Relaxed point defects in Dy5Y3Pt2Al2 (F-43m)

Each is one defect in a periodic cell, named by the atoms that it adds and removes. Nearby atoms may have rearranged, and its site needn't be the most stable one. Unless it was free, the lattice is the bulk crystal's, which may come from another functional.

One Dy vacancy (Al8Dy19Pt8Y12, net moment 0.4 μB), relaxed in r2SCAN:
47
Lattice="6.7778 0 6.7778 0 -6.7778 -6.7778 27.111 0 0" pbc="T T T"
Dy 14.974 -5.411 -5.383
Pt 12.121 -5.366 -5.31
Al 18 -4.462 -4.44
Y 6.814 -6.665 -4.221
Dy 10.177 -6.038 -3.386
Dy 23.731 -5.986 -3.387
Dy 21.117 -3.391 -3.387
Dy 12.854 -3.446 -3.332
Y 27.096 -6.771 -2.534
Al 2.278 -4.418 -2.36
Al 15.899 -4.464 -2.314
Al 18 -2.338 -2.316
Dy 5.371 -5.298 -1.48
Pt 8.216 -5.292 -1.486
Pt 21.779 -5.325 -1.452
Dy 18.933 -5.385 -1.393
Pt 12.121 -1.468 -1.412
Dy 14.974 -1.395 -1.367
Dy 23.731 -3.39 -0.791
Dy 10.177 -3.392 -0.739
Y 6.814 -2.557 -0.113
Y 11.092 -6.761 -0.017
Y 29.673 -6.762 -0.015
Y 27.096 -4.244 -0.007
Y 20.335 -2.548 0.015
Y 9.341 -0.015 0.015
Y 17.797 -0.022 0.022
Y 13.61 -4.206 0.098
Dy 30.503 -3.354 0.728
Dy 16.953 -3.425 0.812
Dy 8.129 -5.402 1.336
Pt 32.402 -5.331 1.392
Dy 25.68 -1.414 1.414
Dy 12.185 -1.459 1.459
Pt 15.055 -1.455 1.455
Pt 28.514 -1.462 1.462
Al 11.087 -4.46 2.294
Al 9.072 -2.326 2.326
Al 22.659 -2.348 2.348
Y 20.335 -0.015 2.548
Dy 33.103 -3.334 3.334
Dy 16.953 -0.812 3.425
Dy 30.503 -0.728 3.354
Y 13.61 -0.098 4.206
Al 11.087 -2.294 4.46
Pt 32.402 -1.392 5.331
Dy 8.129 -1.336 5.402

One Y vacancy (Al8Dy20Pt8Y11), relaxed in r2SCAN:
47
Lattice="6.7778 0 6.7778 0 -6.7778 -6.7778 27.111 0 0" pbc="T T T"
Dy 14.951 -5.377 -5.355
Pt 12.087 -5.338 -5.319
Al 4.47 -4.397 -4.394
Al 18.001 -4.443 -4.439
Y 6.763 -6.777 -4.271
Dy 23.73 -5.987 -3.406
Dy 12.783 -3.395 -3.383
Dy 21.112 -3.409 -3.368
Dy 10.188 -6.022 -3.339
Y 27.146 -6.765 -2.566
Al 4.47 -2.384 -2.38
Al 15.873 -4.459 -2.319
Al 2.354 -4.429 -2.349
Al 18.001 -2.339 -2.335
Pt 8.135 -5.28 -1.498
Dy 5.344 -5.369 -1.409
Dy 18.93 -5.386 -1.392
Pt 21.797 -5.343 -1.435
Pt 12.087 -1.459 -1.439
Dy 14.951 -1.422 -1.401
Dy 10.188 -3.439 -0.756
Dy 23.73 -3.372 -0.791
Y 24.572 -6.767 -0.011
Y 29.628 -6.763 -0.015
Y 13.49 -4.312 0.017
Y 27.146 -4.212 -0.012
Y 6.763 -2.507 -0.001
Y 20.328 -2.537 0.003
Y 9.315 -0.014 0.014
Dy 16.927 -3.398 0.776
Dy 30.551 -3.335 0.764
Dy 8.24 -5.41 1.351
Pt 32.473 -5.315 1.444
Dy 12.151 -1.414 1.414
Pt 15.009 -1.434 1.434
Dy 25.679 -1.393 1.393
Pt 28.472 -1.5 1.5
Al 9.11 -2.341 2.341
Al 22.671 -2.331 2.331
Y 20.328 -0.003 2.537
Dy 30.551 -0.764 3.335
Dy 14.328 -3.368 3.368
Dy 33.176 -3.386 3.386
Dy 16.927 -0.776 3.398
Y 13.49 -0.017 4.312
Pt 32.473 -1.444 5.315
Dy 8.24 -1.351 5.41

One Pt vacancy (Al8Dy20Pt7Y12, net moment 1.5 μB), relaxed in r2SCAN:
47
Lattice="6.7778 0 6.7778 0 -6.7778 -6.7778 27.111 0 0" pbc="T T T"
Y 4.248 -6.767 -6.765
Y 9.245 -6.735 -6.725
Dy 14.95 -5.384 -5.381
Pt 25.669 -5.337 -5.332
Al 17.989 -4.46 -4.444
Y 20.375 -6.736 -4.343
Dy 10.192 -5.965 -3.38
Dy 23.714 -6.006 -3.381
Dy 21.105 -3.397 -3.381
Dy 26.325 -3.391 -3.39
Y 13.566 -6.767 -2.538
Y 27.113 -6.776 -2.541
Al 15.876 -4.458 -2.327
Al 2.345 -4.433 -2.339
Al 17.978 -2.355 -2.321
Pt 21.735 -5.376 -1.469
Dy 5.384 -5.352 -1.402
Dy 18.905 -5.418 -1.422
Pt 8.253 -5.303 -1.419
Dy 14.915 -1.428 -1.422
Dy 10.176 -3.38 -0.785
Dy 23.719 -3.392 -0.79
Y 27.109 -4.219 -0.02
Y 20.332 -2.555 -0.01
Y 6.788 -2.53 0.013
Y 13.599 -4.31 0.053
Dy 16.968 -3.365 0.792
Dy 30.495 -3.394 0.787
Dy 8.192 -5.363 1.41
Pt 18.89 -5.345 1.426
Dy 12.143 -1.413 1.386
Pt 14.988 -1.443 1.426
Dy 25.701 -1.41 1.411
Pt 28.552 -1.442 1.446
Al 11.229 -4.429 2.331
Al 9.126 -2.327 2.331
Al 22.651 -2.344 2.333
Y 6.773 -0.005 2.587
Dy 14.369 -3.364 3.397
Dy 19.551 -3.387 3.383
Dy 16.946 -0.782 3.383
Dy 30.497 -0.786 3.388
Al 11.244 -2.312 4.431
Pt 32.45 -1.438 5.335
Dy 8.203 -1.394 5.376
Y 24.556 -0.001 6.767
Y 29.67 -0.002 6.757

One Al vacancy (Al7Dy20Pt8Y12, net moment 0.6 μB), relaxed in r2SCAN:
47
Lattice="6.7778 0 6.7778 0 -6.7778 -6.7778 27.111 0 0" pbc="T T T"
Y 4.241 -6.752 -6.745
Dy 1.383 -5.394 -5.39
Pt 12.123 -5.336 -5.306
Al 4.408 -4.508 -4.501
Al 18.009 -4.449 -4.44
Y 6.781 -6.774 -4.232
Y 20.34 -6.771 -4.242
Dy 23.715 -6.001 -3.394
Dy 10.177 -5.9 -3.376
Dy 7.656 -3.379 -3.376
Dy 21.11 -3.396 -3.394
Dy 26.338 -3.401 -3.396
Y 13.649 -6.685 -2.503
Al 2.271 -4.507 -2.378
Al 15.899 -4.434 -2.318
Al 17.993 -2.34 -2.334
Pt 8.204 -5.351 -1.461
Dy 5.347 -5.366 -1.441
Dy 18.935 -5.379 -1.387
Pt 21.783 -5.328 -1.436
Pt 12.106 -1.45 -1.383
Dy 14.954 -1.398 -1.387
Dy 23.726 -3.385 -0.794
Dy 10.165 -3.39 -0.738
Y 24.574 -6.764 0.009
Y 29.653 -6.747 -0.032
Y 27.142 -4.236 -0.032
Y 6.803 -2.537 0.033
Y 20.347 -2.537 0.009
Y 13.527 -4.224 0.055
Y 9.331 -0.028 0.055
Dy 16.949 -3.385 0.784
Dy 30.491 -3.398 0.869
Dy 21.752 -5.359 1.418
Pt 32.427 -5.337 1.408
Pt 28.551 -1.462 1.408
Dy 25.698 -1.413 1.382
Dy 12.139 -1.416 1.466
Pt 14.998 -1.433 1.472
Al 9.047 -2.37 2.277
Al 22.662 -2.324 2.338
Dy 19.563 -3.368 3.406
Dy 16.965 -0.771 3.406
Dy 30.488 -0.773 3.382
Y 27.084 -0.027 4.229
Dy 8.19 -1.431 5.337
Pt 32.46 -1.429 5.311
